Relaxed surfaces of Hf6MnOs5 (Immm)

Miller indices refer to the conventional cell with roughly a = 4.6 Å, b = 6.5 Å, c = 13.7 Å. A slab's termination, or an adsorbate's site, needn't be the most stable one. Unless it was free, the lattice is the bulk crystal's, which may come from another functional.

A (100) slab (30 Hf, 5 Mn and 25 Os atoms), relaxed in r2SCAN:
60
Lattice="6.4585 0 0 0 13.6986 0 0 0 24.1375" pbc="T T F"
Hf 1.606 0 7.508
Hf 4.852 0 7.508
Hf 1.617 4.582 7.504
Hf 4.842 4.582 7.504
Hf 1.617 9.117 7.504
Hf 4.842 9.117 7.504
Os 0 2.28 7.64
Os 3.229 2.297 7.629
Os 0 6.849 7.635
Mn 3.229 6.849 7.647
Os 0 11.418 7.64
Os 3.229 11.402 7.629
Mn 0 0 9.789
Os 3.229 0 9.797
Hf 1.603 2.261 9.776
Hf 4.855 2.261 9.776
Os 0 4.571 9.798
Os 3.229 4.575 9.791
Hf 1.638 6.849 9.782
Hf 4.821 6.849 9.782
Os 0 9.128 9.798
Os 3.229 9.123 9.791
Hf 1.603 11.437 9.776
Hf 4.855 11.437 9.776
Hf 1.583 0 12.069
Hf 4.875 0 12.069
Os 0 2.285 12.069
Os 3.229 2.283 12.069
Hf 1.629 4.588 12.069
Hf 4.829 4.588 12.069
Os 0 6.849 12.069
Mn 3.229 6.849 12.069
Hf 1.629 9.11 12.069
Hf 4.829 9.11 12.069
Os 0 11.413 12.069
Os 3.229 11.416 12.069
Mn 0 0 14.349
Os 3.229 0 14.341
Os 0 4.571 14.34
Os 3.229 4.575 14.346
Os 0 9.128 14.34
Os 3.229 9.123 14.346
Hf 1.603 2.261 14.362
Hf 4.855 2.261 14.362
Hf 1.638 6.849 14.356
Hf 4.821 6.849 14.356
Hf 1.603 11.437 14.362
Hf 4.855 11.437 14.362
Os 0 2.28 16.498
Os 3.229 2.297 16.508
Os 0 6.849 16.503
Mn 3.229 6.849 16.49
Os 0 11.418 16.498
Os 3.229 11.402 16.508
Hf 1.606 0 16.63
Hf 4.852 0 16.63
Hf 1.617 4.582 16.633
Hf 4.842 4.582 16.633
Hf 1.617 9.117 16.633
Hf 4.842 9.117 16.633

A (001) slab (12 Hf, 2 Mn and 10 Os atoms), relaxed in r2SCAN with the first 8 atoms held:
24
Lattice="4.5688 0 0 0 6.4585 0 0 0 26.4416" pbc="T T F"
Os 2.284 0 12.067
Hf 0 1.63 12.092
Os 2.284 3.229 12.061
Hf 0 4.829 12.092
Os 0 0 14.349
Hf 2.284 1.644 14.349
Mn 0 3.229 14.349
Hf 2.284 4.814 14.349
Hf 0 1.612 7.51
Hf 0 4.846 7.51
Os 2.284 3.229 7.621
Mn 2.284 0 7.651
Os 0 0 9.784
Hf 2.284 1.601 9.752
Os 0 3.229 9.786
Hf 2.284 4.857 9.752
Os 2.284 0 16.627
Hf 0 1.626 16.628
Os 2.284 3.229 16.626
Hf 0 4.832 16.628
Os 0 0 18.768
Os 0 3.229 18.786
Hf 2.284 1.609 18.941
Hf 2.284 4.849 18.941

A (011) slab (24 Hf, 4 Mn and 20 Os atoms), relaxed in r2SCAN:
48
Lattice="7.9095 0 0 -2.6391 8.7481 0 0 0 26.6835" pbc="T T F"
Mn 3.381 5.793 7.656
Hf 2.117 2.948 8.036
Hf 0.772 7.476 8.044
Os 4.473 3.877 8.629
Os 3.24 7.994 8.637
Hf 0.552 0.16 8.979
Hf -0.771 4.548 8.958
Os 1.884 5.342 9.343
Os 3.189 0.962 9.438
Hf 5.868 1.772 9.711
Hf 4.612 6.159 9.965
Os 0.632 2.592 10.316
Os -0.647 6.947 10.354
Hf 3.274 3.367 10.951
Hf 1.964 7.758 10.968
Os 5.954 4.15 11.375
Os 4.62 8.581 11.386
Hf 1.984 0.602 11.912
Hf 0.654 4.965 11.914
Os 4.626 1.397 12.354
Os 3.288 5.763 12.383
Hf -0.645 2.184 12.815
Hf -1.954 6.576 12.858
Mn 1.974 2.989 13.336
Mn 0.661 7.35 13.347
Hf 4.588 3.764 13.826
Hf 3.28 8.155 13.868
Os 0.647 0.194 14.329
Os -0.653 4.576 14.3
Hf 3.29 0.989 14.772
Hf 1.981 5.374 14.77
Os 5.924 1.758 15.297
Os 4.59 6.189 15.309
Hf 0.67 2.581 15.715
Hf -0.64 6.972 15.733
Os 3.281 3.392 16.329
Os 2.002 7.747 16.367
Hf 5.932 4.18 16.719
Hf 4.676 8.567 16.972
Os 2.085 0.629 17.245
Os 0.75 4.997 17.34
Hf 4.722 1.431 17.705
Hf 3.406 5.791 17.725
Os -0.605 2.345 18.046
Os -1.838 6.462 18.055
Hf 1.863 2.863 18.64
Hf 0.518 7.391 18.648
Mn -0.746 4.546 19.028

A (123) slab (30 Hf, 5 Mn and 25 Os atoms), relaxed in r2SCAN:
60
Lattice="7.9095 0 0 -0.0023 11.1896 0 0 0 24.1815" pbc="T T F"
Hf 0.666 0.939 7.51
Hf 5.936 2.812 7.527
Hf 3.298 4.664 7.531
Hf 0.655 6.524 7.532
Hf 5.916 8.398 7.547
Hf 3.293 10.255 7.526
Os 3.297 1.871 7.663
Os 0.649 3.744 7.661
Mn 5.938 5.6 7.655
Os 3.32 7.466 7.654
Os 0.658 9.332 7.655
Os 5.911 11.185 7.667
Os 1.971 0.001 9.818
Hf 4.598 0.921 9.817
Os 7.249 1.866 9.817
Hf 1.99 2.792 9.822
Os 4.619 3.747 9.814
Hf 7.239 4.674 9.785
Os 1.978 5.598 9.82
Hf 4.622 6.546 9.784
Os 7.246 7.451 9.814
Hf 1.999 8.402 9.799
Mn 4.611 9.33 9.816
Hf 7.225 10.252 9.797
Os 5.932 0.003 12.091
Hf 0.685 0.943 12.095
Mn 3.293 1.868 12.091
Hf 5.901 2.792 12.087
Os 0.654 3.733 12.09
Hf 3.279 4.65 12.116
Os 5.927 5.6 12.095
Hf 0.672 6.522 12.12
Os 3.292 7.462 12.091
Hf 5.913 8.403 12.062
Os 0.657 9.325 12.086
Hf 3.305 10.275 12.065
Hf 4.597 0.943 14.36
Os 7.247 1.869 14.365
Hf 1.988 2.814 14.365
Os 4.615 3.735 14.364
Hf 7.269 4.673 14.384
Mn 1.974 5.595 14.365
Hf 4.586 6.523 14.382
Os 7.248 7.474 14.368
Hf 1.963 8.379 14.398
Os 4.606 9.327 14.361
Hf 7.254 10.251 14.397
Os 1.965 11.178 14.367
Os 3.29 1.864 16.519
Os 0.673 3.74 16.515
Os 5.926 5.593 16.526
Os 3.264 7.459 16.527
Mn 0.646 9.325 16.526
Os 5.935 11.181 16.521
Hf 0.669 6.527 16.634
Hf 5.93 8.401 16.65
Hf 0.65 0.923 16.654
Hf 5.92 2.796 16.671
Hf 3.291 4.67 16.656
Hf 3.287 10.261 16.651

A (112) slab (24 Hf, 4 Mn and 20 Os atoms), relaxed in r2SCAN with the first 18 atoms held:
48
Lattice="7.9095 0 0 1.3173 7.8007 0 0 0 27.8345" pbc="T T F"
Hf 5.918 7.001 11.61
Os 7.247 0.114 11.867
Hf 1.992 0.99 12.161
Os 4.612 1.897 12.413
Hf 7.232 2.804 12.666
Os 1.976 3.68 12.96
Hf 4.623 4.594 13.217
Os 7.252 5.463 13.508
Hf 2.003 6.363 13.783
Mn 4.611 7.247 14.051
Hf 5.901 0.33 14.319
Os 0.652 1.23 14.595
Hf 3.281 2.099 14.885
Os 5.928 3.013 15.143
Hf 0.672 3.889 15.436
Os 3.292 4.796 15.689
Hf 5.912 5.703 15.942
Os 8.566 6.579 16.236
Hf 2.122 2.486 7.838
Mn 4.759 0.72 7.853
Os 4.611 3.167 8.237
Hf 7.188 4.194 8.348
Os 1.898 4.956 8.713
Hf 4.545 5.88 8.762
Os 7.131 6.814 9.159
Hf 1.91 7.654 9.35
Os 3.275 0.76 9.614
Hf 5.979 1.705 9.961
Os 0.678 2.531 10.18
Hf 3.335 3.489 10.538
Mn 5.944 4.378 10.744
Hf 8.536 5.229 11.045
Os 3.29 6.168 11.291
Hf 3.315 7.49 16.514
Os 4.618 0.547 16.792
Hf 7.286 1.47 17.05
Mn 1.967 2.351 17.304
Hf 4.563 3.205 17.567
Os 7.26 4.163 17.913
Hf 2.01 5.034 18.231
Os 4.69 5.906 18.406
Hf 7.302 6.855 18.701
Os 2.057 7.786 18.847
Hf 3.348 0.746 19.296
Os 5.989 1.757 19.397
Hf 0.675 2.526 19.72
Os 3.236 3.314 19.813
Hf 5.791 4.284 20.166

A (101) slab (36 Hf, 6 Mn and 30 Os atoms), relaxed in r2SCAN:
72
Lattice="6.4585 0 0 0 14.4404 0 0 0 28.0022" pbc="T T F"
Mn 3.229 6.492 7.809
Os 0 6.597 7.786
Hf 1.619 1.648 8.288
Hf 4.84 1.648 8.288
Hf 1.625 8.605 8.251
Hf 4.833 8.605 8.251
Os 0 3.523 9.021
Os 3.229 3.56 9.035
Os 3.229 10.732 9.03
Os 0 10.753 9.05
Hf 1.6 12.915 9.617
Hf 4.858 12.915 9.617
Hf 1.636 5.748 9.672
Hf 4.822 5.748 9.672
Os 0 0.699 10.312
Os 3.229 0.695 10.307
Os 0 7.923 10.44
Os 3.229 7.918 10.431
Hf 1.603 10.11 11.104
Hf 4.856 10.11 11.104
Hf 1.628 2.918 11.158
Hf 4.83 2.918 11.158
Mn 0 12.298 11.771
Os 3.229 12.294 11.787
Os 0 5.042 11.885
Mn 3.229 5.033 11.894
Hf 1.6 14.421 12.515
Hf 4.858 14.421 12.515
Hf 1.629 7.182 12.565
Hf 4.829 7.182 12.565
Os 3.229 2.146 13.312
Os 0 2.152 13.311
Os 0 9.383 13.276
Os 3.229 9.388 13.276
Hf 1.646 4.325 14.031
Hf 4.813 4.325 14.031
Hf 1.584 11.553 13.971
Hf 4.875 11.553 13.971
Os 0 6.49 14.726
Os 3.229 6.495 14.726
Os 0 13.733 14.69
Os 3.229 13.727 14.692
Hf 1.6 8.696 15.437
Hf 4.858 8.696 15.437
Hf 1.629 1.458 15.487
Hf 4.83 1.458 15.487
Mn 0 10.846 16.108
Os 3.229 10.837 16.117
Os 0 3.585 16.216
Mn 3.229 3.581 16.231
Hf 1.601 12.96 16.844
Hf 4.857 12.96 16.844
Hf 1.627 5.768 16.898
Hf 4.832 5.768 16.898
Os 0 7.961 17.571
Os 3.229 7.956 17.562
Os 0 0.743 17.696
Os 3.229 0.739 17.69
Hf 1.593 10.13 18.331
Hf 4.866 10.13 18.331
Hf 1.629 2.963 18.385
Hf 4.83 2.963 18.385
Os 0 5.147 18.972
Os 3.229 5.125 18.952
Os 0 12.319 18.967
Os 3.229 12.356 18.981
Hf 1.611 14.23 19.714
Hf 4.848 14.23 19.714
Hf 1.604 7.274 19.751
Hf 4.854 7.274 19.751
Os 3.229 9.282 20.216
Mn 0 9.387 20.194

A (121) slab (24 Hf, 4 Mn and 20 Os atoms), relaxed in r2SCAN:
48
Lattice="7.9095 0 0 -2.6335 9.8677 0 0 0 24.5286" pbc="T T F"
Hf 3.327 1.414 7.647
Hf 5.937 6.358 7.64
Os -0.806 8.779 7.738
Os 4.493 3.818 7.759
Hf 1.946 4.249 8.388
Hf 4.592 9.18 8.368
Mn 0.786 1.794 8.497
Os 3.368 6.706 8.531
Hf 5.999 2.152 9.189
Hf 0.71 7.074 9.179
Os -0.637 4.636 9.263
Os 2.003 9.579 9.264
Hf 1.957 0.003 10.104
Os 3.291 2.453 10.13
Hf 4.581 4.923 10.136
Os -1.974 7.396 10.129
Hf 0.681 2.84 10.937
Os 7.263 0.348 10.961
Mn 1.98 5.271 10.958
Hf 3.291 7.746 10.99
Hf 4.635 0.689 11.824
Os 5.938 3.153 11.82
Hf -0.623 5.635 11.798
Os 0.659 8.089 11.813
Os 1.974 1.08 12.708
Hf 3.277 3.544 12.705
Os 4.619 6.012 12.715
Hf -2.008 8.465 12.731
Hf 1.988 6.355 13.538
Hf 7.231 1.393 13.591
Os 0.649 3.885 13.567
Mn 3.298 8.829 13.57
Os 4.621 1.78 14.399
Hf 5.954 4.23 14.425
Os -0.658 6.704 14.4
Hf 0.697 9.178 14.393
Hf 1.912 2.081 15.34
Os 3.275 4.522 15.265
Hf 4.568 7.027 15.349
Os -1.995 9.465 15.266
Mn 7.126 2.439 16.032
Os 1.91 7.395 15.997
Hf 3.332 9.852 16.141
Hf 0.686 4.921 16.161
Os 3.419 0.415 16.769
Os 6.084 5.322 16.791
Hf 4.585 2.819 16.881
Hf -0.659 7.743 16.889

A (323) slab (48 Hf, 8 Mn and 40 Os atoms), relaxed in r2SCAN:
96
Lattice="12.0823 0 0 5.1806 12.6843 0 0 0 24.2584" pbc="T T F"
Hf 2.959 0.03 7.63
Hf 9.871 2.133 7.624
Hf 4.701 4.251 7.61
Hf 11.613 6.36 7.602
Hf 6.43 8.475 7.609
Hf 13.329 10.593 7.627
Os 7.355 3.163 7.742
Os 2.179 5.262 7.743
Os 9.079 7.398 7.748
Os 3.937 9.496 7.728
Os 10.84 11.611 7.749
Mn 0.468 1.07 7.774
Hf 7.294 0.704 8.799
Os 4.665 1.801 8.844
Hf 2.105 2.83 8.815
Os 11.581 3.879 8.84
Hf 9.004 4.962 8.765
Hf 3.867 7.054 8.774
Os 13.305 8.13 8.841
Hf 10.761 9.192 8.789
Os 8.118 10.251 8.84
Hf 5.569 11.313 8.766
Mn 6.414 6.016 8.857
Os 15.055 12.382 8.852
Hf 11.686 1.419 10.148
Hf 6.482 3.545 10.148
Hf 15.099 9.876 10.141
Mn 12.54 10.916 10.136
Os 2.166 0.347 10.161
Os 9.075 2.46 10.167
Os 3.907 4.583 10.166
Hf 13.392 5.604 10.165
Os 10.805 6.687 10.161
Hf 8.189 7.74 10.172
Os 5.624 8.802 10.159
Hf 9.962 11.965 10.158
Hf 10.803 4.222 11.449
Hf 5.628 6.36 11.439
Hf 12.515 8.483 11.427
Os 6.478 1.06 11.466
Hf 3.852 2.13 11.451
Mn 1.304 3.172 11.457
Os 8.206 5.283 11.458
Os 3.034 7.397 11.455
Os 9.939 9.513 11.462
Hf 7.335 10.553 11.459
Os 4.755 11.627 11.458
Hf 14.213 12.677 11.464
Hf 1.299 0.727 12.799
Os 10.777 1.767 12.797
Hf 8.201 2.797 12.831
Os 5.6 3.883 12.803
Hf 3.006 4.92 12.819
Os 12.51 5.997 12.8
Hf 9.913 7.059 12.81
Mn 7.33 8.108 12.801
Hf 4.781 9.15 12.808
Os 14.238 10.22 12.792
Hf 11.683 11.288 12.795
Os 9.059 12.338 12.8
Mn 8.176 0.365 14.122
Hf 5.617 1.405 14.117
Os 3.01 2.478 14.099
Hf 12.527 3.54 14.086
Os 9.911 4.593 14.098
Hf 7.324 5.677 14.093
Os 4.727 6.697 14.092
Hf 14.234 7.736 14.11
Os 11.641 8.82 14.091
Hf 9.03 9.861 14.111
Os 6.468 10.933 14.097
Hf 15.934 12 14.101
Os 0.516 1.029 15.418
Os 7.411 3.151 15.417
Mn 2.22 5.264 15.402
Os 9.135 7.401 15.419
Hf 6.529 8.451 15.443
Os 3.969 9.479 15.414
Os 10.842 11.582 15.406
Hf 9.955 2.089 15.47
Hf 4.767 4.226 15.484
Hf 11.712 6.318 15.493
Hf 13.422 10.576 15.459
Hf 8.245 12.652 15.492
Os 4.696 1.784 16.53
Os 11.637 3.882 16.51
Os 6.455 6.019 16.515
Os 13.361 8.118 16.517
Mn 8.166 10.211 16.484
Os 15.057 12.353 16.509
Hf 7.387 0.688 16.632
Hf 2.203 2.806 16.65
Hf 3.933 7.03 16.648
Hf 10.845 9.147 16.634
Hf 5.675 11.25 16.629
Hf 9.103 4.921 16.656
